Relaxed point defects in ZnHfN2 (P3m1)

Each is one defect in a periodic cell, named by the atoms that it adds and removes. Nearby atoms may have rearranged, and its site needn't be the most stable one. Unless it was free, the lattice is the bulk crystal's, which may come from another functional.

One interstitial P atom (Hf18N36PZn18, charge +2, atomic moments summing to 0.7 μB), relaxed in r2SCAN:
73
Lattice="9.7379 0 0 4.869 8.4333 0 0 0 10.5617" pbc="T T T"
P 4.068 2.357 0.046
Zn 8.395 2.665 0.02
Zn 11.221 2.664 0.01
Zn 6.506 5.926 0.024
Zn 7.921 8.382 0.012
Zn 14.547 8.397 0.026
N 4.741 1.102 1.049
N 11.346 6.554 1.036
N 1.55 0.896 1.142
N 8.078 0.919 1.058
N 3.32 3.569 1.051
N 9.779 3.739 1.063
N 6.576 3.806 1.1
N 4.834 6.543 1.061
N 8.127 6.601 1.064
Hf 6.486 1.882 2.391
Hf 4.873 4.674 2.398
Hf 8.073 4.664 2.377
Hf 11.298 4.662 2.393
Hf 9.684 7.451 2.391
Hf 12.932 7.464 2.4
Hf 9.714 1.834 2.468
Hf 6.443 7.496 2.465
Hf 3.202 1.849 2.633
N 6.444 0.005 3.316
N 8.086 2.813 3.349
N 3.223 5.582 3.32
N 9.748 5.629 3.348
N 4.87 2.813 3.393
N 11.302 2.822 3.428
N 6.48 5.6 3.352
N 8.094 8.38 3.428
N 14.558 8.407 3.401
Zn 4.794 2.767 5.317
Zn 8.105 2.823 5.272
Zn 6.495 5.61 5.274
Zn 9.703 5.602 5.289
Zn 12.895 5.609 5.256
Zn 11.304 8.361 5.251
Zn 14.558 8.405 5.33
Zn 1.601 2.774 5.371
Zn 8.07 8.432 5.37
N 4.824 0.9 6.331
N 8.088 0.918 6.302
N 3.189 3.734 6.331
N 9.692 3.731 6.337
N 6.492 3.751 6.26
N 8.074 6.532 6.335
N 11.325 6.542 6.313
N 4.835 6.55 6.306
N 1.585 0.919 6.411
Hf 6.445 1.795 7.484
Hf 4.778 4.683 7.487
Hf 8.078 4.665 7.615
Hf 9.674 1.833 7.658
Hf 11.296 4.653 7.664
Hf 6.427 7.463 7.663
Hf 9.676 7.457 7.663
Hf 12.92 7.46 7.672
Hf 3.19 1.843 7.881
N 4.937 2.851 8.446
N 11.246 2.814 8.649
N 9.686 5.595 8.629
N 12.948 5.591 8.617
N 11.312 8.421 8.614
N 8.002 2.802 8.678
N 6.425 5.533 8.677
N 8.058 8.337 8.651
N 14.553 8.405 8.653
Zn 6.179 3.563 9.773
Zn 12.987 5.684 10.532
Zn 11.425 8.394 10.526
Zn 9.736 5.617 10.554

One interstitial P atom (Hf18N36PZn18, charge +4, atomic moments summing to 0.7 μB), loosely relaxed in r2SCAN:
73
Lattice="9.7379 0 0 4.869 8.4333 0 0 0 10.5617" pbc="T T T"
Zn 1.707 2.852 0.041
Zn 4.776 2.859 0.036
Zn 12.992 5.648 0.051
P 3.261 0.216 0.192
N 1.908 0.938 0.89
N 4.614 0.948 0.886
N 8.131 7.128 0.918
N 8.119 0.979 1.055
N 6.459 3.736 1.071
N 9.761 3.752 1.073
N 4.865 6.607 1.088
N 11.375 6.605 1.09
N 3.241 3.814 1.158
Hf 8.094 4.648 2.349
Hf 6.498 1.92 2.367
Hf 9.681 1.923 2.384
Hf 12.968 7.53 2.417
Hf 4.825 4.701 2.489
Hf 11.363 4.701 2.486
Hf 6.468 7.511 2.458
Hf 9.731 7.508 2.472
Hf 3.225 1.941 2.571
N 6.47 0.063 3.344
N 9.748 0.066 3.343
N 8.099 2.85 3.336
N 6.534 5.657 3.332
N 9.677 5.656 3.338
N 3.24 0.036 3.416
N 4.901 2.822 3.409
N 11.307 2.822 3.409
N 12.974 5.675 3.429
Zn 3.245 0.072 5.348
Zn 6.508 0.082 5.29
Zn 9.732 0.081 5.291
Zn 8.115 2.785 5.285
Zn 6.481 5.679 5.279
Zn 9.74 5.683 5.282
Zn 4.875 2.833 5.358
Zn 11.358 2.829 5.357
Zn 12.988 5.677 5.357
N 8.121 0.98 6.322
N 6.492 3.806 6.319
N 9.738 3.805 6.321
N 1.646 0.979 6.412
N 4.852 0.976 6.417
N 3.245 3.792 6.391
N 4.895 6.626 6.359
N 8.115 6.642 6.391
N 11.332 6.63 6.359
Hf 8.104 4.647 7.494
Hf 6.416 7.532 7.6
Hf 9.797 7.539 7.6
Hf 6.481 1.905 7.713
Hf 9.729 1.902 7.709
Hf 4.839 4.71 7.702
Hf 11.364 4.713 7.68
Hf 12.975 7.546 7.685
Hf 3.234 1.946 7.756
N 8.116 2.878 8.619
N 6.49 0.038 8.652
N 9.739 0.038 8.655
N 4.887 2.86 8.678
N 11.347 2.873 8.681
N 6.527 5.667 8.693
N 9.706 5.668 8.692
N 12.977 5.673 8.67
N 3.257 0.068 9.108
Zn 8.108 6.301 9.709
Zn 8.111 2.824 10.532
Zn 5.969 5.343 10.52
Zn 10.259 5.37 10.523
Zn 11.404 8.39 10.561
Zn 14.551 8.379 10.559

One interstitial O atom (Hf18N36OZn18, charge -2), loosely relaxed in r2SCAN:
73
Lattice="9.7379 0 0 4.869 8.4333 0 0 0 10.5617" pbc="T T T"
Zn 12.986 5.653 0.015
Zn 11.386 8.418 0.013
Zn 14.582 8.418 0.014
N 8.117 0.937 1.012
N 6.516 3.761 0.99
N 9.732 3.765 0.988
N 4.87 6.565 1.012
N 8.123 6.554 0.986
N 11.375 6.572 1.011
N 1.632 0.946 1.064
N 4.872 0.947 1.055
N 3.253 3.75 1.058
Hf 6.487 1.868 2.301
Hf 9.721 1.865 2.301
Hf 4.863 4.685 2.305
Hf 11.341 4.681 2.302
Hf 6.482 7.478 2.299
Hf 9.724 7.481 2.301
Hf 8.1 4.673 2.392
Hf 12.967 7.485 2.409
Hf 3.24 1.867 2.772
N 0.003 0.001 3.33
N 6.485 0.002 3.334
N 8.114 2.808 3.33
N 5.012 2.895 3.272
N 11.216 2.891 3.273
N 3.244 5.615 3.336
N 6.489 5.624 3.329
N 9.74 5.625 3.325
N 8.11 8.268 3.273
O 3.25 1.878 4.868
Zn 4.983 2.866 5.219
Zn 11.251 2.858 5.22
Zn 8.098 8.316 5.218
Zn 6.506 0.001 5.279
Zn 8.117 2.776 5.278
Zn 3.253 5.633 5.281
Zn 6.466 5.641 5.277
Zn 9.772 5.642 5.275
Zn 14.594 8.425 5.277
N 8.121 0.934 6.317
N 6.498 3.754 6.299
N 9.747 3.756 6.302
N 4.868 6.568 6.32
N 8.124 6.568 6.3
N 11.372 6.569 6.324
N 1.483 0.859 6.429
N 5.02 0.865 6.439
N 3.255 3.915 6.442
Hf 3.244 1.872 7.335
Hf 8.104 4.681 7.621
Hf 12.977 7.495 7.638
Hf 6.463 1.855 7.695
Hf 9.756 1.85 7.689
Hf 4.837 4.672 7.692
Hf 11.389 4.672 7.688
Hf 6.481 7.523 7.691
Hf 9.736 7.525 7.686
N 3.245 0.046 8.599
N 1.661 2.791 8.6
N 4.834 2.793 8.605
N 8.121 2.83 8.617
N 6.508 5.62 8.618
N 9.723 5.615 8.613
N 12.989 5.657 8.667
N 11.389 8.422 8.666
N 14.584 8.421 8.668
Zn 1.72 2.755 10.55
Zn 8.122 2.856 10.536
Zn 6.537 5.6 10.536
Zn 9.7 5.6 10.531
Zn 3.246 0.112 10.55
Zn 4.777 2.759 10.552

One interstitial O atom (Hf18N36OZn18), loosely relaxed in r2SCAN:
73
Lattice="9.7379 0 0 4.869 8.4333 0 0 0 10.5617" pbc="T T T"
Zn 4.91 2.831 0.006
Zn 8.149 2.786 0.007
Zn 9.757 5.629 0
Zn 6.489 5.661 0.007
Zn 14.515 8.381 0.003
O 2.396 1.377 0.407
N 4.974 0.928 1.035
N 9.773 3.739 1.027
N 3.283 3.848 1.04
N 6.52 3.768 1.031
N 8.121 6.598 1.027
N 11.369 6.568 1.048
N 8.103 0.94 1.06
N 4.864 6.551 1.063
N 1.349 0.783 1.208
Hf 3.213 1.857 2.317
Hf 6.46 1.86 2.37
Hf 4.839 4.667 2.369
Hf 8.088 4.671 2.353
Hf 11.353 4.689 2.399
Hf 9.737 7.489 2.397
Hf 12.963 7.487 2.388
Hf 9.691 1.874 2.46
Hf 6.466 7.458 2.461
N 3.254 0.008 3.338
N 1.63 2.818 3.34
N 4.824 2.787 3.321
N 9.73 5.621 3.339
N 6.491 0.003 3.362
N 8.075 2.841 3.36
N 6.497 5.575 3.361
N 12.984 5.625 3.361
N 14.583 8.422 3.387
Zn 0.012 0.007 5.314
Zn 3.266 0.017 5.275
Zn 6.524 0.018 5.284
Zn 1.648 2.818 5.276
Zn 4.878 2.816 5.259
Zn 8.118 2.829 5.29
Zn 3.279 5.64 5.284
Zn 6.51 5.614 5.29
Zn 9.729 5.617 5.267
N 1.643 0.953 6.318
N 4.896 0.958 6.304
N 8.135 0.957 6.326
N 3.274 3.767 6.304
N 6.504 3.759 6.328
N 9.747 3.766 6.3
N 4.892 6.573 6.326
N 8.131 6.564 6.299
N 11.388 6.578 6.299
Hf 3.248 1.874 7.641
Hf 11.359 4.702 7.6
Hf 9.752 7.486 7.601
Hf 6.489 1.871 7.655
Hf 9.737 1.879 7.654
Hf 4.867 4.681 7.656
Hf 8.118 4.686 7.662
Hf 6.498 7.491 7.651
Hf 12.989 7.499 7.661
N 0.016 0.01 8.635
N 6.501 0.003 8.62
N 4.871 2.815 8.631
N 8.127 2.82 8.629
N 11.367 2.851 8.555
N 3.252 5.631 8.62
N 6.504 5.631 8.628
N 9.754 5.634 8.62
N 8.151 8.421 8.555
Zn 11.41 3.204 10.435
Zn 8.48 8.272 10.434
Zn 6.556 0.003 10.56
Zn 3.28 5.676 10.56

One interstitial O atom (Hf18N36OZn18, charge +2, atomic moments summing to 1.6 μB), loosely relaxed in r2SCAN:
73
Lattice="9.7379 0 0 4.869 8.4333 0 0 0 10.5617" pbc="T T T"
Zn 1.626 2.818 0.007
Zn 4.893 2.83 0.009
Zn 8.099 2.829 0.008
N 1.629 0.951 1.019
N 4.878 0.956 0.999
N 8.121 0.957 1.003
N 3.256 3.761 1.016
N 6.5 3.765 1.023
N 9.742 3.764 1.014
N 4.879 6.569 0.998
N 8.12 6.571 0.993
N 11.37 6.572 1.004
Hf 3.243 1.875 2.345
Hf 9.72 1.873 2.348
Hf 11.348 4.683 2.335
Hf 6.482 7.494 2.34
Hf 9.735 7.489 2.291
Hf 12.963 7.49 2.297
Hf 6.479 1.873 2.367
Hf 4.857 4.687 2.36
Hf 8.108 4.685 2.362
N 3.269 0.003 3.275
N 6.491 0 3.318
N 9.715 0 3.282
N 4.865 2.819 3.329
N 8.117 2.819 3.329
N 11.361 2.819 3.32
N 6.492 5.64 3.322
N 9.741 5.637 3.321
N 12.978 5.635 3.322
Zn 8.504 8.202 5.121
Zn 14.241 8.186 5.131
Zn 11.369 3.102 5.196
Zn 6.502 5.581 5.244
Zn 11.369 8.42 5.249
Zn 4.862 2.805 5.255
Zn 8.139 2.8 5.256
Zn 9.783 5.612 5.251
Zn 12.955 5.607 5.253
O 1.641 0.186 5.699
N 8.153 0.947 6.308
N 4.846 0.951 6.305
N 1.613 1.354 6.337
N 6.501 3.745 6.302
N 3.25 3.769 6.321
N 9.746 3.773 6.328
N 4.844 6.519 6.307
N 8.157 6.525 6.31
N 11.372 6.582 6.321
Hf 6.483 1.882 7.598
Hf 4.852 4.711 7.613
Hf 8.118 4.707 7.613
Hf 3.308 1.942 7.742
Hf 9.664 1.935 7.748
Hf 11.35 4.708 7.691
Hf 6.478 7.426 7.67
Hf 9.733 7.499 7.672
Hf 12.961 7.5 7.676
N 0.031 0.022 8.582
N 3.209 0.023 8.573
N 6.489 0.023 8.606
N 4.906 2.839 8.63
N 8.071 2.838 8.629
N 11.362 2.831 8.628
N 3.257 5.635 8.623
N 6.491 5.634 8.602
N 9.727 5.637 8.623
Zn 0.019 0.011 10.542
Zn 3.237 0.013 10.535
Zn 6.5 0.038 10.539
Zn 3.257 5.615 10.554
Zn 6.497 5.626 10.554
Zn 9.733 5.617 10.554

One interstitial O atom (Hf18N36OZn18, charge -1, atomic moments summing to 0.8 μB), loosely relaxed in r2SCAN:
73
Lattice="9.7379 0 0 4.869 8.4333 0 0 0 10.5617" pbc="T T T"
Zn 12.987 5.647 0.013
Zn 11.382 8.418 0.006
Zn 14.588 8.416 0.008
N 8.121 0.936 1.013
N 6.51 3.757 0.999
N 9.74 3.756 1.002
N 8.124 6.546 0.985
N 4.87 6.559 1.015
N 11.375 6.562 1.011
N 1.635 0.944 1.062
N 4.871 0.943 1.055
N 3.254 3.742 1.058
Hf 6.492 1.86 2.311
Hf 9.721 1.856 2.31
Hf 4.863 4.68 2.308
Hf 11.349 4.681 2.312
Hf 6.482 7.471 2.303
Hf 9.725 7.47 2.3
Hf 8.101 4.67 2.398
Hf 12.967 7.484 2.407
Hf 3.239 1.86 2.701
N 8.116 2.803 3.329
N 4.991 2.875 3.293
N 11.239 2.871 3.304
N 3.246 5.614 3.336
N 6.486 5.62 3.329
N 9.743 5.619 3.325
N 8.113 8.281 3.266
N 4.873 8.428 3.329
N 11.352 8.432 3.334
O 3.249 1.855 4.884
Zn 4.97 2.878 5.236
Zn 11.268 2.857 5.247
Zn 8.098 8.277 5.207
Zn 6.508 0.002 5.274
Zn 8.12 2.778 5.271
Zn 6.456 5.638 5.271
Zn 9.778 5.636 5.269
Zn 12.989 5.642 5.279
Zn 14.585 8.431 5.272
N 8.117 0.944 6.318
N 6.495 3.76 6.296
N 9.751 3.758 6.3
N 4.871 6.577 6.321
N 8.123 6.565 6.304
N 11.366 6.576 6.326
N 1.489 0.885 6.404
N 5.004 0.891 6.405
N 3.253 3.912 6.431
Hf 3.24 1.885 7.403
Hf 8.101 4.689 7.614
Hf 12.976 7.504 7.633
Hf 6.477 1.875 7.688
Hf 9.75 1.864 7.69
Hf 4.832 4.682 7.69
Hf 11.389 4.681 7.686
Hf 6.48 7.518 7.68
Hf 9.735 7.515 7.679
N 3.247 0.052 8.592
N 1.656 2.801 8.607
N 4.835 2.799 8.607
N 8.119 2.837 8.622
N 6.509 5.629 8.618
N 9.72 5.625 8.612
N 6.507 0.003 8.651
N 12.986 5.665 8.662
N 14.59 8.431 8.656
Zn 3.247 0.096 10.546
Zn 8.122 2.85 10.546
Zn 6.536 5.599 10.541
Zn 9.703 5.595 10.534
Zn 1.716 2.757 10.556
Zn 4.791 2.761 10.555

One interstitial O atom (Hf18N36OZn18, charge +1, atomic moments summing to 0.8 μB), relaxed in r2SCAN:
73
Lattice="9.7379 0 0 4.869 8.4333 0 0 0 10.5617" pbc="T T T"
Zn 1.632 2.826 0.008
Zn 4.893 2.83 0.002
Zn 8.1 2.831 0.003
N 1.631 0.952 1.015
N 4.883 0.961 1
N 8.119 0.961 1.004
N 3.261 3.765 1.018
N 6.5 3.772 1.023
N 9.744 3.765 1.019
N 4.88 6.569 1.007
N 8.12 6.571 0.998
N 11.371 6.576 0.996
Hf 3.242 1.875 2.344
Hf 9.725 1.875 2.349
Hf 11.351 4.686 2.347
Hf 6.485 7.498 2.343
Hf 9.741 7.489 2.292
Hf 12.961 7.492 2.3
Hf 6.485 1.875 2.366
Hf 4.86 4.687 2.36
Hf 8.104 4.688 2.359
N 3.278 0.002 3.261
N 6.492 0.006 3.318
N 9.715 0.002 3.279
N 4.867 2.819 3.329
N 8.12 2.822 3.33
N 11.363 2.824 3.311
N 6.493 5.644 3.33
N 9.742 5.637 3.32
N 12.982 5.639 3.321
Zn 8.474 8.207 5.12
Zn 14.263 8.186 5.138
Zn 11.4 3.001 5.215
Zn 4.858 2.813 5.261
Zn 8.159 2.801 5.264
Zn 6.493 5.585 5.258
Zn 9.783 5.59 5.253
Zn 12.952 5.595 5.255
Zn 11.365 8.424 5.253
O 1.647 0.108 5.727
N 4.848 0.947 6.293
N 8.155 0.945 6.304
N 6.508 3.746 6.298
N 3.266 3.792 6.328
N 9.751 3.762 6.328
N 4.824 6.513 6.309
N 8.173 6.514 6.301
N 11.366 6.582 6.311
N 1.612 1.325 6.372
Hf 6.483 1.895 7.602
Hf 4.848 4.723 7.616
Hf 8.104 4.72 7.622
Hf 6.467 7.486 7.638
Hf 3.283 1.944 7.715
Hf 11.347 4.712 7.668
Hf 9.726 7.504 7.666
Hf 12.951 7.502 7.667
Hf 9.682 1.921 7.756
N 3.223 0.027 8.58
N 6.484 0.029 8.602
N 9.743 0.011 8.603
N 4.894 2.836 8.623
N 8.064 2.847 8.627
N 11.364 2.849 8.637
N 9.728 5.64 8.621
N 12.986 5.64 8.624
N 6.489 5.662 8.592
Zn 0.009 0.004 10.548
Zn 3.241 0.009 10.531
Zn 6.496 0.041 10.533
Zn 6.495 5.632 10.539
Zn 3.255 5.618 10.552
Zn 9.737 5.617 10.55

One interstitial S atom (Hf18N36SZn18, charge -2), relaxed in r2SCAN:
73
Lattice="9.7379 0 0 4.869 8.4333 0 0 0 10.5617" pbc="T T T"
Zn 6.513 -0.001 0.028
Zn 8.107 2.75 0.026
Zn 3.252 5.631 0.035
Zn 6.435 5.641 0.024
Zn 9.782 5.653 0.02
Zn 14.602 8.429 0.035
N 6.516 3.766 1.035
N 9.71 3.769 1.038
N 8.116 6.533 1.038
N 8.119 0.932 1.069
N 4.865 6.566 1.07
N 11.365 6.567 1.073
N 1.387 0.801 1.285
N 5.112 0.821 1.255
N 3.247 4.018 1.274
Hf 3.234 1.875 2.178
Hf 9.751 1.834 2.449
Hf 8.109 4.684 2.388
Hf 11.4 4.691 2.45
Hf 9.759 7.535 2.438
Hf 12.979 7.497 2.395
Hf 6.459 1.842 2.466
Hf 4.819 4.681 2.455
Hf 6.461 7.533 2.458
N 3.249 0.041 3.346
N 1.653 2.798 3.349
N 4.83 2.793 3.362
N 8.115 2.842 3.367
N 6.515 5.606 3.368
N 9.707 5.616 3.361
N 12.982 5.677 3.445
N 11.402 8.41 3.444
N 14.556 8.41 3.453
Zn 3.246 0.042 5.27
Zn 1.657 2.79 5.272
Zn 4.832 2.792 5.281
Zn 8.116 2.86 5.268
Zn 6.536 5.589 5.269
Zn 9.681 5.594 5.261
Zn 12.988 5.668 5.334
Zn 11.398 8.411 5.333
Zn 14.568 8.41 5.338
N 1.633 0.948 6.327
N 4.87 0.945 6.327
N 8.117 0.934 6.326
N 3.252 3.75 6.329
N 6.521 3.762 6.286
N 9.714 3.77 6.273
N 8.115 6.539 6.275
N 4.867 6.562 6.328
N 11.375 6.57 6.325
Hf 6.496 1.866 7.593
Hf 9.708 1.862 7.594
Hf 4.861 4.69 7.605
Hf 11.338 4.697 7.587
Hf 6.472 7.467 7.59
Hf 9.739 7.467 7.589
Hf 8.106 4.671 7.675
Hf 12.974 7.49 7.742
Hf 3.23 1.861 7.762
N 4.991 2.876 8.498
N 11.23 2.885 8.474
N 8.113 8.286 8.48
N 0.012 0.007 8.642
N 6.478 0.003 8.639
N 8.114 2.807 8.629
N 3.24 5.609 8.643
N 6.491 5.621 8.627
N 9.737 5.622 8.626
S 3.201 1.864 10.275
Zn 5.177 2.936 10.445
Zn 11.029 3.011 10.413
Zn 8.103 8.064 10.42

One interstitial S atom (Hf18N36SZn18), loosely relaxed in r2SCAN:
73
Lattice="9.7379 0 0 4.869 8.4333 0 0 0 10.5617" pbc="T T T"
Zn 6.543 0.007 0.006
S 1.889 1.098 0.016
Zn 4.901 2.827 0
Zn 8.183 2.778 0.029
Zn 9.769 5.642 0.009
Zn 3.28 5.664 0.004
Zn 6.501 5.691 0.025
N 4.936 0.928 1.033
N 3.266 3.819 1.033
N 6.512 3.763 1.034
N 11.384 6.576 1.047
N 8.149 0.94 1.071
N 9.764 3.762 1.054
N 4.891 6.592 1.067
N 8.135 6.581 1.051
N 1.409 0.817 1.564
Hf 3.203 1.849 2.285
Hf 8.091 4.672 2.346
Hf 6.461 1.868 2.37
Hf 4.845 4.665 2.371
Hf 11.349 4.683 2.413
Hf 9.73 7.484 2.411
Hf 12.958 7.48 2.408
Hf 9.693 1.861 2.611
Hf 6.452 7.46 2.6
N 4.822 2.787 3.312
N 9.727 5.618 3.345
N 3.289 0.003 3.379
N 6.494 0.009 3.353
N 1.648 2.852 3.385
N 8.03 2.851 3.385
N 6.483 5.532 3.385
N 3.252 5.621 3.355
N 14.54 8.396 3.494
Zn 4.916 2.838 5.239
Zn 3.295 0.022 5.294
Zn 6.534 0.047 5.274
Zn 1.67 2.842 5.298
Zn 8.108 2.855 5.31
Zn 3.308 5.635 5.275
Zn 6.527 5.595 5.309
Zn 9.733 5.62 5.266
Zn 0.006 0.004 5.386
N 1.655 0.959 6.309
N 4.928 0.98 6.287
N 8.13 0.98 6.33
N 3.309 3.783 6.288
N 9.748 3.779 6.297
N 4.908 6.557 6.329
N 8.143 6.557 6.297
N 11.403 6.586 6.271
N 6.52 3.767 6.352
Hf 3.283 1.893 7.582
Hf 9.75 1.895 7.631
Hf 11.376 4.718 7.582
Hf 6.517 7.494 7.628
Hf 9.776 7.493 7.583
Hf 12.989 7.498 7.634
Hf 6.512 1.882 7.672
Hf 4.888 4.695 7.672
Hf 8.14 4.695 7.683
N 11.401 2.884 8.48
N 8.197 8.431 8.479
N 6.515 0.007 8.625
N 4.881 2.82 8.629
N 8.153 2.825 8.646
N 3.263 5.641 8.623
N 6.524 5.649 8.642
N 9.775 5.646 8.625
N 14.603 8.431 8.556
Zn 11.356 3.33 10.385
Zn 8.556 8.174 10.385
Zn 14.346 8.284 10.48

One interstitial S atom (Hf18N36SZn18, charge +2), relaxed in r2SCAN:
73
Lattice="9.7379 0 0 4.869 8.4333 0 0 0 10.5617" pbc="T T T"
Zn 8.371 2.689 0.028
Zn 11.216 2.662 0.004
Zn 9.735 5.61 0.002
Zn 6.514 5.891 0.037
Zn 7.951 8.378 0.015
Zn 14.567 8.403 0.033
S 4.12 2.421 0.125
N 11.347 6.56 1.036
N 1.571 0.911 1.134
N 8.084 0.921 1.055
N 4.725 1.079 1.084
N 3.274 3.623 1.103
N 9.774 3.741 1.066
N 6.592 3.816 1.094
N 4.841 6.55 1.062
N 8.126 6.596 1.069
Hf 6.488 1.888 2.391
Hf 4.876 4.68 2.413
Hf 8.075 4.663 2.388
Hf 11.307 4.656 2.394
Hf 9.684 7.449 2.395
Hf 12.935 7.467 2.405
Hf 9.708 1.835 2.461
Hf 6.437 7.496 2.458
Hf 3.178 1.833 2.631
N 6.445 0.009 3.312
N 12.963 5.589 3.326
N 4.861 2.809 3.375
N 8.088 2.81 3.356
N 11.287 2.821 3.432
N 6.483 5.61 3.359
N 9.749 5.632 3.354
N 8.086 8.374 3.433
N 14.557 8.409 3.397
Zn 11.302 8.359 5.247
Zn 4.812 2.776 5.295
Zn 8.108 2.813 5.277
Zn 6.489 5.617 5.279
Zn 9.708 5.602 5.296
Zn 12.891 5.608 5.259
Zn 14.563 8.406 5.326
Zn 11.307 2.787 5.362
Zn 8.064 8.396 5.364
N 6.496 3.754 6.248
N 4.826 0.885 6.301
N 8.092 0.915 6.304
N 3.178 3.74 6.305
N 9.691 3.732 6.347
N 11.323 6.541 6.316
N 4.838 6.554 6.31
N 1.575 0.913 6.391
N 8.073 6.529 6.352
Hf 6.438 1.798 7.486
Hf 4.778 4.673 7.49
Hf 8.073 4.657 7.618
Hf 3.195 1.841 7.736
Hf 9.673 1.834 7.673
Hf 11.295 4.656 7.681
Hf 6.428 7.462 7.686
Hf 9.678 7.456 7.678
Hf 12.92 7.454 7.66
N 4.9 2.825 8.378
N 11.288 2.796 8.643
N 9.681 5.592 8.638
N 12.951 5.588 8.62
N 11.314 8.422 8.611
N 7.997 2.795 8.678
N 6.42 5.529 8.68
N 8.066 8.383 8.65
N 14.552 8.405 8.659
Zn 6.129 3.535 9.762
Zn 12.998 5.686 10.536
Zn 11.472 8.375 10.515

One interstitial S atom (Hf18N36SZn18, charge +4), loosely relaxed in r2SCAN:
73
Lattice="9.7379 0 0 4.869 8.4333 0 0 0 10.5617" pbc="T T T"
Zn 3.361 5.512 0.004
Zn 9.745 5.535 0.005
N 1.679 0.899 1.015
N 4.965 0.901 1.003
N 6.556 3.711 1.049
N 8.191 6.488 1.006
N 8.214 0.872 1.076
N 3.287 3.682 1.068
N 9.838 3.672 1.079
N 11.486 6.447 1.09
N 4.937 6.557 1.073
Hf 3.426 1.775 2.197
Hf 9.748 1.839 2.214
Hf 6.643 7.39 2.238
Hf 12.955 7.352 2.245
Hf 11.432 4.643 2.34
Hf 9.823 7.394 2.338
Hf 6.574 1.811 2.438
Hf 4.947 4.625 2.412
Hf 8.175 4.609 2.432
N 8.269 8.342 3.154
N 4.925 2.745 3.33
N 8.21 2.74 3.35
N 3.293 5.575 3.349
N 6.566 5.595 3.334
N 11.476 8.349 3.341
N 9.838 5.534 3.361
N 1.682 2.488 3.621
N 0.469 0.191 3.695
S 1.618 1.032 4.599
Zn 8.493 8.25 5.091
Zn 6.406 0.004 5.285
Zn 8.065 2.844 5.284
Zn 4.828 2.856 5.261
Zn 11.267 3.499 5.303
Zn 6.447 5.653 5.266
Zn 9.672 5.718 5.296
Zn 12.92 5.686 5.294
Zn 14.034 8.219 5.307
N 1.235 1.215 6.118
N 4.787 0.98 6.287
N 7.969 0.982 6.335
N 3.211 3.824 6.325
N 6.442 3.797 6.316
N 4.807 6.578 6.324
N 8.046 6.651 6.285
N 9.633 3.879 6.35
N 11.313 6.602 6.364
Hf 6.418 1.912 7.614
Hf 3.216 1.954 7.635
Hf 4.788 4.715 7.628
Hf 8.041 4.708 7.626
Hf 6.408 7.466 7.642
Hf 9.623 1.937 7.696
Hf 9.64 7.537 7.693
Hf 11.273 4.758 7.769
Hf 12.874 7.524 7.755
N 3.137 0.073 8.56
N 6.403 0.053 8.649
N 9.696 0.057 8.586
N 4.774 2.841 8.608
N 11.294 2.83 8.593
N 8.012 2.867 8.63
N 6.42 5.689 8.612
N 9.65 5.68 8.664
N 12.937 5.656 8.672
Zn 6.545 0.091 10.544
Zn 1.701 2.743 10.506
Zn 4.987 2.809 10.522
Zn 8.116 2.82 10.548
Zn 6.558 5.53 10.53
Zn 4.956 8.374 10.502
Zn 8.155 8.379 10.477

One interstitial S atom (Hf18N36SZn18, charge +6), loosely relaxed in r2SCAN:
73
Lattice="9.7379 0 0 4.869 8.4333 0 0 0 10.5617" pbc="T T T"
Zn 1.713 2.885 0.036
Zn 4.768 2.887 0.026
Zn 12.977 5.648 0.05
S 3.258 0.226 0.198
N 1.959 0.935 0.864
N 4.569 0.939 0.857
N 8.123 7.17 0.872
N 8.119 0.978 1.067
N 6.486 3.758 1.077
N 9.751 3.763 1.077
N 4.865 6.613 1.095
N 11.369 6.61 1.101
N 3.249 3.819 1.15
Hf 6.514 1.92 2.385
Hf 9.678 1.927 2.393
Hf 8.099 4.617 2.403
Hf 12.968 7.521 2.433
Hf 4.832 4.704 2.491
Hf 11.367 4.701 2.489
Hf 6.462 7.506 2.477
Hf 9.746 7.503 2.487
Hf 3.232 1.94 2.586
N 6.466 0.069 3.346
N 9.754 0.069 3.341
N 6.542 5.66 3.335
N 9.676 5.657 3.337
N 3.242 0.031 3.402
N 4.907 2.82 3.402
N 8.101 2.831 3.355
N 11.312 2.817 3.405
N 12.977 5.668 3.433
Zn 3.246 0.056 5.332
Zn 6.522 0.098 5.289
Zn 9.709 0.1 5.284
Zn 4.895 2.829 5.35
Zn 8.115 2.778 5.304
Zn 6.503 5.655 5.277
Zn 9.721 5.652 5.278
Zn 11.337 2.828 5.353
Zn 12.981 5.674 5.356
N 8.119 0.973 6.335
N 6.493 3.799 6.322
N 9.737 3.797 6.324
N 1.659 0.969 6.427
N 4.836 0.974 6.426
N 3.247 3.784 6.412
N 4.897 6.62 6.358
N 8.118 6.643 6.396
N 11.332 6.619 6.364
Hf 8.105 4.634 7.505
Hf 6.375 7.514 7.535
Hf 9.839 7.525 7.541
Hf 6.485 1.899 7.727
Hf 9.731 1.904 7.73
Hf 3.238 1.969 7.71
Hf 4.842 4.696 7.684
Hf 11.36 4.699 7.691
Hf 12.97 7.546 7.703
N 9.737 0.027 8.649
N 8.112 2.871 8.63
N 6.486 0.032 8.654
N 4.873 2.873 8.674
N 11.358 2.872 8.681
N 6.519 5.674 8.692
N 9.701 5.68 8.692
N 12.98 5.661 8.67
N 3.252 0.102 9.184
Zn 8.107 6.361 9.651
Zn 8.113 2.83 10.542
Zn 5.955 5.373 10.518
Zn 10.258 5.385 10.521
Zn 14.492 8.35 10.544
Zn 11.447 8.359 10.552
